Relaxed structures from a DFT study of these cases:
- bis(ethylcyclopentadienyl)ruthenium adsorbed on a full inhibitor layer of trimethoxy(propyl)silane (bound by Si(nPr)(OMe)3 + H* → SiC5H13O2* + CH4O; 1.8 per nm²) on TiN(111), with a full layer of O in the places of the next N, and H on one O in three
- the reaction O-H* + Ru(EtCp)2 → O-Ru(EtCp)* + EtCpH (Ru(EtCp)2 = bis(ethylcyclopentadienyl)ruthenium) at a full inhibitor layer of trimethoxy(propyl)silane (bound by Si(nPr)(OMe)3 + H* → SiC5H13O2* + CH4O; 1.8 per nm²) on TiN(111), with a full layer of O in the places of the next N, and H on one O in three
- the reaction O-[C5H13O2Si]* + Ru(EtCp)2 → O-Ru(EtCp)* + [C5H13O2Si]EtCp (Ru(EtCp)2 = bis(ethylcyclopentadienyl)ruthenium) at a full inhibitor layer of trimethoxy(propyl)silane (bound by Si(nPr)(OMe)3 + H* → SiC5H13O2* + CH4O; 1.8 per nm²) on TiN(111), with a full layer of O in the places of the next N, and H on one O in three
- bis(ethylcyclopentadienyl)ruthenium adsorbed on a full inhibitor layer of trimethoxy(propyl)silane (bound by Si(nPr)(OMe)3 + H* → SiC5H13O2* + CH4O; 1.8 per nm²), less one molecule per cell, on TiN(111), with a full layer of O in the places of the next N, and H on one O in three
- the reaction O-H* + Ru(EtCp)2 → O-Ru(EtCp)* + EtCpH (Ru(EtCp)2 = bis(ethylcyclopentadienyl)ruthenium) at a full inhibitor layer of trimethoxy(propyl)silane (bound by Si(nPr)(OMe)3 + H* → SiC5H13O2* + CH4O; 1.8 per nm²), less one molecule per cell, on TiN(111), with a full layer of O in the places of the next N, and H on one O in three
- the reaction O-[C5H13O2Si]* + Ru(EtCp)2 → O-Ru(EtCp)* + [C5H13O2Si]EtCp (Ru(EtCp)2 = bis(ethylcyclopentadienyl)ruthenium) at a full inhibitor layer of trimethoxy(propyl)silane (bound by Si(nPr)(OMe)3 + H* → SiC5H13O2* + CH4O; 1.8 per nm²), less one molecule per cell, on TiN(111), with a full layer of O in the places of the next N, and H on one O in three

They can include metastable forms and reference structures, such as a clean host or a free molecule. Learned potentials proposed many of the starting structures, and made any amorphous part.

A slab (C24H49N63O46RuSi2Ti84), relaxed in r2SCAN+rVV10 with the first 84 atoms held:
269
Lattice="13.6884 0 0 -6.8442 11.8545 0 0 0 30" pbc="T T F"
O 4.563 0 6
O 1.629 0.565 6
O 12.385 1.129 6
O 9.452 1.694 6
O 6.518 2.258 6
O 3.585 2.823 6
O 0.652 3.387 6
O -2.281 3.952 6
O 8.474 4.516 6
O 5.541 5.081 6
O 2.607 5.645 6
O -0.326 6.21 6
O -3.259 6.774 6
O 7.496 7.339 6
O 4.563 7.903 6
O 1.63 8.467 6
O -1.304 9.032 6
O -4.237 9.597 6
O 6.518 10.161 6
O 3.585 10.726 6
O 0.652 11.29 6
Ti 9.126 0 6.95
Ti 6.192 0.565 6.95
Ti 3.259 1.129 6.95
Ti 0.326 1.694 6.95
Ti 11.081 2.258 6.95
Ti 8.148 2.823 6.95
Ti 5.215 3.387 6.95
Ti 2.281 3.952 6.95
Ti -0.652 4.516 6.95
Ti 10.103 5.081 6.95
Ti 7.17 5.645 6.95
Ti 4.237 6.21 6.95
Ti 1.304 6.774 6.95
Ti -1.63 7.339 6.95
Ti -4.563 7.903 6.95
Ti 6.192 8.467 6.95
Ti 3.259 9.032 6.95
Ti 0.326 9.597 6.95
Ti -2.607 10.161 6.95
Ti -5.541 10.726 6.95
Ti 5.215 11.29 6.95
N 0 0 8.169
N 10.755 0.565 8.169
N 7.822 1.129 8.169
N 4.889 1.694 8.169
N 1.956 2.258 8.169
N -0.978 2.823 8.169
N 9.777 3.387 8.169
N 6.844 3.952 8.169
N 3.911 4.516 8.169
N 0.978 5.081 8.169
N -1.956 5.645 8.169
N 8.8 6.21 8.169
N 5.866 6.774 8.169
N 2.933 7.339 8.169
N 0 7.903 8.169
N -2.933 8.467 8.169
N 7.822 9.032 8.169
N 4.889 9.597 8.169
N 1.956 10.161 8.169
N -0.978 10.726 8.169
N -3.911 11.29 8.169
Ti 4.563 0 9.389
Ti 1.629 0.565 9.389
Ti 12.385 1.129 9.389
Ti 9.452 1.694 9.389
Ti 6.518 2.258 9.389
Ti 3.585 2.823 9.389
Ti 0.652 3.387 9.389
Ti -2.281 3.952 9.389
Ti 8.474 4.516 9.389
Ti 5.541 5.081 9.389
Ti 2.607 5.645 9.389
Ti -0.326 6.21 9.389
Ti -3.259 6.774 9.389
Ti 7.496 7.339 9.389
Ti 4.563 7.903 9.389
Ti 1.63 8.467 9.389
Ti -1.304 9.032 9.389
Ti -4.237 9.597 9.389
Ti 6.518 10.161 9.389
Ti 3.585 10.726 9.389
Ti 0.652 11.29 9.389
N 6.2 0.564 10.611
N 3.266 1.125 10.618
N 0.323 1.695 10.612
N 11.082 2.253 10.612
N 8.149 2.82 10.616
N 5.217 3.388 10.611
N 2.284 3.947 10.61
N -0.649 4.51 10.607
N 10.107 5.081 10.615
N 7.174 5.651 10.612
N 4.238 6.207 10.609
N 1.304 6.776 10.612
N -1.622 7.339 10.613
N 9.125 7.9 10.612
N 6.192 8.473 10.611
N 3.267 9.032 10.615
N 0.327 9.599 10.61
N -2.606 10.156 10.612
N -5.537 10.728 10.617
N 5.217 11.289 10.618
N 2.282 11.849 10.611
Ti 10.742 0.568 11.85
Ti 7.842 1.123 11.839
Ti 4.908 1.688 11.833
Ti 1.956 2.241 11.817
Ti -0.989 2.824 11.848
Ti 9.782 3.385 11.826
Ti 6.857 3.957 11.834
Ti 3.908 4.516 11.85
Ti 0.987 5.083 11.821
Ti -1.942 5.644 11.84
Ti 5.862 6.787 11.839
Ti 2.938 7.341 11.824
Ti 0.013 7.909 11.842
Ti -2.931 8.462 11.839
Ti 7.825 9.031 11.841
Ti 1.957 10.149 11.845
Ti -0.977 10.732 11.845
Ti -3.896 11.284 11.842
Ti -6.838 11.85 11.844
Ti 8.804 6.198 11.853
Ti 4.896 9.593 11.852
N 5.54 5.062 13.05
N 1.631 0.565 13.074
N 12.402 1.129 13.061
N 9.457 1.699 13.078
N 6.515 2.258 13.063
N 3.591 2.828 13.058
N 0.663 3.385 13.065
N -2.27 3.943 13.062
N 8.482 4.524 13.065
N 2.615 5.637 13.054
N -0.331 6.198 13.059
N -3.265 6.775 13.056
N 7.506 7.33 13.066
N 4.56 7.9 13.076
N 1.621 8.459 13.06
N -1.289 9.018 13.067
N -4.233 9.612 13.069
N 6.504 10.153 13.078
N 3.597 10.723 13.065
N 0.66 11.309 13.07
N -2.29 11.852 13.067
Ti 3.273 1.19 14.237
Ti 11.122 2.215 14.248
Ti 8.12 2.858 14.183
Ti 10.171 5.087 14.194
Ti 7.099 5.631 14.248
Ti 4.286 6.176 14.234
Ti 1.298 6.711 14.176
Ti -4.555 7.976 14.248
Ti 3.215 9.05 14.198
Ti 0.34 9.668 14.248
Ti -2.553 10.12 14.248
Ti 6.125 0.533 14.262
Ti 0.337 1.695 14.316
Ti 5.219 3.393 14.331
Ti 2.271 3.948 14.3
Ti -0.643 4.511 14.306
Ti -1.699 7.311 14.262
Ti 6.247 8.418 14.26
Ti -5.603 10.712 14.254
Ti 5.233 11.358 14.276
Ti 2.327 11.803 14.263
O 3.911 4.503 15.242
O 0.013 0.009 15.276
O 10.748 0.563 15.271
O 4.907 1.701 15.263
O 1.962 2.258 15.261
O -0.964 2.823 15.255
O 6.857 3.951 15.257
O 0.989 5.082 15.266
O -1.939 5.636 15.281
O 8.796 6.212 15.343
O 5.861 6.771 15.274
O -2.926 8.455 15.257
O 7.824 9.031 15.267
O 1.961 10.143 15.271
O -0.972 10.721 15.271
O 7.823 1.138 15.377
O 0.004 7.91 15.351
O 4.883 9.586 15.384
O -3.897 11.292 15.397
O 9.788 3.4 15.496
O 2.919 7.303 15.476
H 7.889 1.41 16.316
H 8.874 5.988 16.298
H 0.256 7.863 16.298
H 4.679 9.448 16.33
H -3.874 11.277 16.376
H -4.4 9.28 16.918
Si 2.845 7.276 17.136
Si 9.707 3.483 17.157
H 2.199 1.377 17.437
H -1.628 2.941 17.417
H -0.364 6.054 17.414
H 10.829 0.694 17.498
H 4.852 1.031 17.452
H 3.341 4.912 17.532
H -2.8 6.542 17.455
O 8.327 2.688 17.57
O 9.456 5.051 17.6
H 4.771 5.894 17.565
O 1.259 7.321 17.604
O 3.508 8.698 17.624
H 6.955 4.259 17.7
H 7.202 7.532 17.721
H -1.809 9.212 17.678
H 2.32 10.395 17.654
C 3.731 5.86 17.914
C -4.028 9.301 17.927
C 11.168 2.765 18.027
H 6.356 2.656 18.143
H 1.078 5.284 18.078
C 0.49 6.203 18.077
C 7.21 3.328 18.205
C -3.316 5.963 18.222
H 7.025 0.399 18.268
H 13.183 0.837 18.253
C 4.223 1.014 18.331
C 2.8 1.178 18.313
C -2.663 9.227 18.34
H 6.978 9.947 18.271
C 11.07 1.276 18.389
C 2.836 9.732 18.351
H 5.746 7.82 18.668
C 6.836 7.843 18.703
H -2.581 5.428 18.826
H 9.796 6.634 18.857
H 3.589 10.292 18.906
C 12.375 0.771 18.987
H 11.308 3.337 18.954
H 2.112 9.307 19.048
C 7.334 9.252 19.038
H 10.245 1.129 19.094
H 0.144 6.429 19.087
C -4.864 9.307 19.084
H -0.241 10.75 19.07
Ru -3.531 11.056 19.14
C 0.121 11.765 19.242
H 7.445 3.524 19.253
H 5.461 11.584 19.307
C 3.681 5.885 19.448
H 7.175 7.115 19.445
H 1.134 11.715 19.646
C 4.643 0.828 19.689
C 2.332 1.09 19.658
H 4.192 3.789 19.683
H 5.567 4.894 19.796
H 2.645 5.793 19.789
H 4.037 6.852 19.821
C -2.647 9.179 19.769
H 12.658 1.368 19.86
H 1.305 1.168 19.977
H 6.919 9.586 19.994
C 4.514 4.764 20.058
C 6.041 0.659 20.195
C -4.005 9.23 20.226
H 6.462 1.65 20.407
H -1.77 9.126 20.396
C 3.464 0.88 20.503
H 4.438 4.751 21.148
H 6 0.138 21.157
H -4.327 9.217 21.257
H 3.444 0.77 21.578

A slab (C24H49N63O46RuSi2Ti84), relaxed in r2SCAN+rVV10 with the first 84 atoms held:
269
Lattice="13.6884 0 0 -6.8442 11.8545 0 0 0 30" pbc="T T F"
O 4.563 0 6
O 1.629 0.565 6
O 12.385 1.129 6
O 9.452 1.694 6
O 6.518 2.258 6
O 3.585 2.823 6
O 0.652 3.387 6
O -2.281 3.952 6
O 8.474 4.516 6
O 5.541 5.081 6
O 2.607 5.645 6
O -0.326 6.21 6
O -3.259 6.774 6
O 7.496 7.339 6
O 4.563 7.903 6
O 1.63 8.467 6
O -1.304 9.032 6
O -4.237 9.597 6
O 6.518 10.161 6
O 3.585 10.726 6
O 0.652 11.29 6
Ti 9.126 0 6.95
Ti 6.192 0.565 6.95
Ti 3.259 1.129 6.95
Ti 0.326 1.694 6.95
Ti 11.081 2.258 6.95
Ti 8.148 2.823 6.95
Ti 5.215 3.387 6.95
Ti 2.281 3.952 6.95
Ti -0.652 4.516 6.95
Ti 10.103 5.081 6.95
Ti 7.17 5.645 6.95
Ti 4.237 6.21 6.95
Ti 1.304 6.774 6.95
Ti -1.63 7.339 6.95
Ti -4.563 7.903 6.95
Ti 6.192 8.467 6.95
Ti 3.259 9.032 6.95
Ti 0.326 9.597 6.95
Ti -2.607 10.161 6.95
Ti -5.541 10.726 6.95
Ti 5.215 11.29 6.95
N 0 0 8.169
N 10.755 0.565 8.169
N 7.822 1.129 8.169
N 4.889 1.694 8.169
N 1.956 2.258 8.169
N -0.978 2.823 8.169
N 9.777 3.387 8.169
N 6.844 3.952 8.169
N 3.911 4.516 8.169
N 0.978 5.081 8.169
N -1.956 5.645 8.169
N 8.8 6.21 8.169
N 5.866 6.774 8.169
N 2.933 7.339 8.169
N 0 7.903 8.169
N -2.933 8.467 8.169
N 7.822 9.032 8.169
N 4.889 9.597 8.169
N 1.956 10.161 8.169
N -0.978 10.726 8.169
N -3.911 11.29 8.169
Ti 4.563 0 9.389
Ti 1.629 0.565 9.389
Ti 12.385 1.129 9.389
Ti 9.452 1.694 9.389
Ti 6.518 2.258 9.389
Ti 3.585 2.823 9.389
Ti 0.652 3.387 9.389
Ti -2.281 3.952 9.389
Ti 8.474 4.516 9.389
Ti 5.541 5.081 9.389
Ti 2.607 5.645 9.389
Ti -0.326 6.21 9.389
Ti -3.259 6.774 9.389
Ti 7.496 7.339 9.389
Ti 4.563 7.903 9.389
Ti 1.63 8.467 9.389
Ti -1.304 9.032 9.389
Ti -4.237 9.597 9.389
Ti 6.518 10.161 9.389
Ti 3.585 10.726 9.389
Ti 0.652 11.29 9.389
N 6.2 0.564 10.611
N 3.267 1.125 10.618
N 0.323 1.695 10.613
N 11.082 2.252 10.613
N 8.149 2.82 10.617
N 5.217 3.388 10.611
N 2.284 3.947 10.611
N -0.649 4.51 10.608
N 10.107 5.081 10.615
N 7.174 5.651 10.612
N 4.238 6.207 10.61
N 1.304 6.776 10.612
N -1.622 7.339 10.613
N 9.124 7.9 10.612
N 6.192 8.472 10.612
N 3.267 9.032 10.616
N 0.327 9.599 10.611
N -2.606 10.157 10.613
N -5.537 10.728 10.617
N 5.217 11.289 10.618
N 2.282 11.849 10.612
Ti 7.841 1.124 11.84
Ti 4.908 1.689 11.834
Ti 1.956 2.241 11.818
Ti -0.989 2.824 11.848
Ti 9.781 3.385 11.826
Ti 6.857 3.957 11.834
Ti 0.987 5.082 11.821
Ti -1.943 5.644 11.841
Ti 5.861 6.787 11.839
Ti 2.938 7.342 11.825
Ti 0.014 7.908 11.842
Ti -2.931 8.462 11.84
Ti 7.825 9.032 11.842
Ti 1.957 10.149 11.845
Ti -0.977 10.731 11.845
Ti -3.896 11.284 11.843
Ti -6.838 11.85 11.845
Ti 10.742 0.568 11.85
Ti 3.908 4.516 11.85
Ti 8.804 6.197 11.853
Ti 4.896 9.593 11.852
N 1.63 0.565 13.074
N 12.403 1.129 13.061
N 9.457 1.699 13.079
N 6.515 2.258 13.064
N 3.591 2.828 13.059
N 0.664 3.385 13.066
N -2.27 3.943 13.062
N 8.482 4.524 13.066
N 5.541 5.061 13.051
N 2.616 5.637 13.054
N -0.331 6.197 13.058
N -3.265 6.775 13.056
N 7.506 7.33 13.067
N 4.559 7.9 13.076
N 1.621 8.459 13.061
N -1.289 9.018 13.067
N -4.233 9.612 13.069
N 6.504 10.153 13.079
N 3.598 10.723 13.066
N 0.66 11.309 13.07
N -2.29 11.852 13.067
Ti 3.273 1.19 14.238
Ti 11.122 2.215 14.248
Ti 8.121 2.858 14.183
Ti 10.171 5.086 14.194
Ti 7.099 5.631 14.249
Ti 4.286 6.175 14.236
Ti 1.299 6.71 14.175
Ti -4.554 7.976 14.248
Ti 3.215 9.049 14.198
Ti 0.34 9.668 14.249
Ti -2.553 10.12 14.249
Ti 6.124 0.532 14.262
Ti 0.336 1.696 14.317
Ti 5.22 3.392 14.332
Ti 2.272 3.946 14.302
Ti -0.642 4.511 14.305
Ti -1.699 7.311 14.262
Ti 6.247 8.418 14.26
Ti -5.603 10.711 14.255
Ti 5.234 11.359 14.277
Ti 2.327 11.803 14.263
O 3.911 4.503 15.243
O 0.013 0.009 15.276
O 10.747 0.563 15.272
O 4.907 1.701 15.264
O 1.962 2.258 15.263
O -0.964 2.823 15.256
O 6.857 3.951 15.258
O 0.989 5.082 15.266
O -1.938 5.636 15.281
O 8.796 6.212 15.344
O 5.861 6.771 15.275
O -2.926 8.455 15.258
O 7.824 9.031 15.268
O 1.961 10.144 15.272
O -0.972 10.721 15.271
O 7.824 1.137 15.378
O 0.003 7.91 15.35
O 4.883 9.586 15.385
O -3.897 11.292 15.398
O 9.789 3.4 15.497
O 2.918 7.302 15.477
H 7.889 1.405 16.317
H 8.879 5.986 16.298
H 0.254 7.86 16.298
H 4.681 9.45 16.331
H -3.874 11.277 16.377
H -4.41 9.288 16.915
Si 2.839 7.274 17.136
Si 9.709 3.483 17.158
H 4.804 1.046 17.442
H -1.628 2.93 17.415
H -0.353 6.031 17.394
H 10.819 0.691 17.498
H 2.145 1.365 17.451
H 3.337 4.911 17.535
H -2.81 6.559 17.46
O 8.326 2.692 17.571
O 9.463 5.053 17.598
H 4.766 5.895 17.567
O 1.253 7.318 17.602
O 3.501 8.697 17.626
H 6.969 4.277 17.699
H 7.211 7.527 17.711
H -1.816 9.237 17.674
H 2.362 10.426 17.655
C 3.726 5.86 17.916
C -4.038 9.307 17.925
C 11.168 2.76 18.027
H 6.345 2.676 18.112
H 1.077 5.292 18.117
C 0.481 6.204 18.077
H 6.974 0.394 18.233
C 7.207 3.337 18.195
C -3.311 5.963 18.224
H 13.171 0.821 18.262
C 4.183 1.022 18.326
C 2.757 1.173 18.323
C -2.67 9.242 18.337
H 6.962 9.939 18.274
C 11.059 1.272 18.39
C 2.828 9.729 18.355
H 5.748 7.8 18.655
C 6.838 7.831 18.693
H -2.564 5.425 18.81
H 9.803 6.619 18.876
C 12.359 0.76 18.993
H 11.313 3.333 18.953
C 7.324 9.242 19.037
H 2.061 9.306 19.005
H 3.571 10.25 18.959
H 10.231 1.13 19.092
H 0.104 6.45 19.072
C -4.873 9.306 19.083
H -0.253 10.754 19.071
Ru -3.549 11.058 19.139
H 7.428 3.518 19.249
C 0.097 11.777 19.217
H 5.437 11.572 19.311
H 7.18 7.102 19.433
C 3.676 5.888 19.45
H 1.119 11.75 19.602
C 4.618 0.834 19.681
C 2.302 1.075 19.672
H 4.202 3.796 19.692
H 5.57 4.91 19.8
H 2.641 5.788 19.793
H 4.025 6.857 19.822
C -2.653 9.193 19.767
H 12.643 1.353 19.867
H 1.277 1.137 20.002
H 6.906 9.567 19.994
C 4.518 4.775 20.063
C 6.023 0.675 20.173
C -4.012 9.235 20.225
H 6.44 1.67 20.372
H -1.774 9.152 20.395
C 3.445 0.872 20.507
H 5.995 0.163 21.14
H 4.443 4.764 21.152
H -4.335 9.227 21.257
H 3.435 0.749 21.581

A slab (C24H49N63O46RuSi2Ti84), relaxed in r2SCAN+rVV10 with the first 84 atoms held:
269
Lattice="13.6884 0 0 -6.8442 11.8545 0 0 0 30" pbc="T T F"
O 4.563 0 6
O 1.629 0.565 6
O 12.385 1.129 6
O 9.452 1.694 6
O 6.518 2.258 6
O 3.585 2.823 6
O 0.652 3.387 6
O -2.281 3.952 6
O 8.474 4.516 6
O 5.541 5.081 6
O 2.607 5.645 6
O -0.326 6.21 6
O -3.259 6.774 6
O 7.496 7.339 6
O 4.563 7.903 6
O 1.63 8.467 6
O -1.304 9.032 6
O -4.237 9.597 6
O 6.518 10.161 6
O 3.585 10.726 6
O 0.652 11.29 6
Ti 9.126 0 6.95
Ti 6.192 0.565 6.95
Ti 3.259 1.129 6.95
Ti 0.326 1.694 6.95
Ti 11.081 2.258 6.95
Ti 8.148 2.823 6.95
Ti 5.215 3.387 6.95
Ti 2.281 3.952 6.95
Ti -0.652 4.516 6.95
Ti 10.103 5.081 6.95
Ti 7.17 5.645 6.95
Ti 4.237 6.21 6.95
Ti 1.304 6.774 6.95
Ti -1.63 7.339 6.95
Ti -4.563 7.903 6.95
Ti 6.192 8.467 6.95
Ti 3.259 9.032 6.95
Ti 0.326 9.597 6.95
Ti -2.607 10.161 6.95
Ti -5.541 10.726 6.95
Ti 5.215 11.29 6.95
N 0 0 8.169
N 10.755 0.565 8.169
N 7.822 1.129 8.169
N 4.889 1.694 8.169
N 1.956 2.258 8.169
N -0.978 2.823 8.169
N 9.777 3.387 8.169
N 6.844 3.952 8.169
N 3.911 4.516 8.169
N 0.978 5.081 8.169
N -1.956 5.645 8.169
N 8.8 6.21 8.169
N 5.866 6.774 8.169
N 2.933 7.339 8.169
N 0 7.903 8.169
N -2.933 8.467 8.169
N 7.822 9.032 8.169
N 4.889 9.597 8.169
N 1.956 10.161 8.169
N -0.978 10.726 8.169
N -3.911 11.29 8.169
Ti 4.563 0 9.389
Ti 1.629 0.565 9.389
Ti 12.385 1.129 9.389
Ti 9.452 1.694 9.389
Ti 6.518 2.258 9.389
Ti 3.585 2.823 9.389
Ti 0.652 3.387 9.389
Ti -2.281 3.952 9.389
Ti 8.474 4.516 9.389
Ti 5.541 5.081 9.389
Ti 2.607 5.645 9.389
Ti -0.326 6.21 9.389
Ti -3.259 6.774 9.389
Ti 7.496 7.339 9.389
Ti 4.563 7.903 9.389
Ti 1.63 8.467 9.389
Ti -1.304 9.032 9.389
Ti -4.237 9.597 9.389
Ti 6.518 10.161 9.389
Ti 3.585 10.726 9.389
Ti 0.652 11.29 9.389
N 6.198 0.562 10.612
N 3.265 1.124 10.62
N 0.324 1.696 10.614
N 11.083 2.254 10.611
N 8.15 2.82 10.615
N 5.215 3.387 10.61
N 2.284 3.945 10.613
N -0.649 4.512 10.609
N 10.109 5.082 10.614
N 7.176 5.65 10.61
N 4.236 6.208 10.606
N 1.303 6.774 10.612
N -1.623 7.342 10.616
N -4.561 7.901 10.613
N 6.193 8.473 10.61
N 3.264 9.031 10.611
N 0.323 9.597 10.612
N -2.608 10.156 10.615
N -5.536 10.729 10.618
N 5.22 11.29 10.617
N 2.283 11.849 10.608
Ti 10.744 0.569 11.846
Ti 7.841 1.123 11.836
Ti 4.904 1.691 11.832
Ti 1.958 2.242 11.823
Ti -0.987 2.824 11.849
Ti 9.784 3.386 11.824
Ti 6.857 3.955 11.833
Ti 3.909 4.521 11.843
Ti 0.987 5.082 11.826
Ti -1.944 5.649 11.848
Ti 5.859 6.781 11.833
Ti 2.935 7.341 11.827
Ti 0.018 7.901 11.838
Ti 7.824 9.035 11.836
Ti 4.888 9.594 11.835
Ti 1.954 10.149 11.844
Ti -0.982 10.725 11.847
Ti -6.836 11.85 11.847
Ti 8.808 6.2 11.85
Ti -2.926 8.464 11.851
Ti -3.897 11.284 11.854
N 5.538 5.059 13.043
N 1.63 0.565 13.082
N 12.405 1.132 13.058
N 9.458 1.7 13.075
N 6.52 2.259 13.053
N 3.586 2.818 13.062
N 0.663 3.384 13.068
N -2.269 3.944 13.062
N 8.484 4.523 13.063
N 2.614 5.634 13.055
N -0.331 6.204 13.066
N -3.264 6.778 13.059
N 7.506 7.328 13.055
N 4.56 7.901 13.065
N 1.616 8.457 13.058
N -1.303 9.027 13.083
N -4.23 9.613 13.077
N 6.515 10.159 13.073
N 3.602 10.722 13.054
N 0.66 11.307 13.061
N -2.291 11.846 13.072
Ti 6.133 0.536 14.234
Ti 11.126 2.212 14.243
Ti 8.117 2.859 14.183
Ti 10.174 5.091 14.193
Ti 7.096 5.629 14.239
Ti 4.286 6.171 14.225
Ti 1.3 6.713 14.182
Ti -4.551 7.973 14.24
Ti 6.245 8.419 14.234
Ti 3.217 9.052 14.182
Ti 0.336 9.667 14.238
Ti 2.331 11.801 14.249
Ti 3.259 1.13 14.277
Ti 0.34 1.695 14.319
Ti 5.223 3.394 14.31
Ti 2.274 3.939 14.301
Ti -0.641 4.512 14.303
Ti -1.704 7.32 14.272
Ti -2.606 10.161 14.325
Ti -5.543 10.731 14.297
Ti 5.239 11.358 14.262
O 4.918 1.708 15.225
O 7.809 9.018 15.223
O 0.003 0.006 15.283
O 10.747 0.558 15.271
O 1.964 2.262 15.276
O -0.969 2.823 15.257
O 6.86 3.947 15.268
O 3.913 4.496 15.251
O 0.993 5.078 15.267
O -1.941 5.637 15.293
O 8.786 6.209 15.333
O 5.866 6.779 15.264
O -2.939 8.456 15.291
O 1.96 10.143 15.259
O -0.964 10.734 15.27
O 7.835 1.132 15.373
O 0.01 7.907 15.371
O 4.888 9.589 15.367
O 9.791 3.405 15.503
O 2.941 7.32 15.474
O -3.915 11.29 15.464
H 7.999 1.362 16.31
H 8.795 5.94 16.277
H 0.224 7.853 16.32
H 4.674 9.459 16.311
H -4.453 8.958 17.006
H 5.705 0.57 17.084
H 3.683 2.352 17.059
Si 2.942 7.337 17.131
H 11.76 1.202 17.166
Si 9.769 3.504 17.154
H 6.823 10.456 17.201
H -1.557 3.776 17.4
H -0.495 9.996 17.421
H 3.703 5.053 17.525
H -0.159 5.891 17.462
H 5.02 6.179 17.488
O 8.589 2.462 17.645
O 9.262 5.016 17.611
H -2.77 6.286 17.58
H 6.776 8.747 17.566
O 3.514 8.808 17.601
H 0.273 2.198 17.694
O 1.382 7.254 17.654
H 1.737 9.901 17.696
Ru -3.743 11.434 17.714
C 4.94 0.675 17.833
C 3.878 1.614 17.819
H 6.696 3.304 17.78
C -4.931 9.556 17.769
H 3.23 10.837 17.761
C 4.008 6.039 17.89
C 7.25 9.694 17.863
C 11.396 3.189 17.964
C 11.897 1.748 18.1
H 1.341 5.2 18.08
C 0.698 6.081 18.111
H -1.789 9.008 18.052
C 2.749 9.916 18.093
C 10.083 6.017 18.232
C -0.872 9.532 18.334
C 7.455 2.858 18.427
H 9.458 6.894 18.395
C -0.319 1.721 18.48
H 0.06 0.704 18.602
H -0.141 8.802 18.681
H 11.294 1.233 18.857
C 3.027 1.327 18.937
H 7.051 1.965 18.904
H 11.345 3.643 18.963
C -2.062 11.669 18.98
H 0.358 6.257 19.135
C -4.416 9.731 19.055
H 2.112 1.843 19.181
H 7.744 3.578 19.194
H -3.229 5.663 19.194
H 2.728 9.883 19.185
H 5.153 10.997 19.157
C 7 10.004 19.31
H -0.147 2.263 19.418
C 4.03 6.073 19.421
H -3.473 9.327 19.403
C -1.133 10.581 19.411
H 4.76 4.043 19.645
C 3.621 0.274 19.686
H 6.023 5.275 19.667
H 5.034 9.363 19.721
H -0.18 11.04 19.705
H 3.026 5.882 19.817
H 4.307 7.074 19.769
C 5.633 10.276 19.827
C 5.005 5.051 19.995
C -5.52 10.027 19.975
H -1.53 10.11 20.315
H -3.607 11.712 20.603
H -5.394 10.234 21.031
H 4.993 5.044 21.087
C 5.575 10.785 21.258
H 6.14 11.714 21.362
H 4.546 10.983 21.56
H 5.995 10.059 21.957
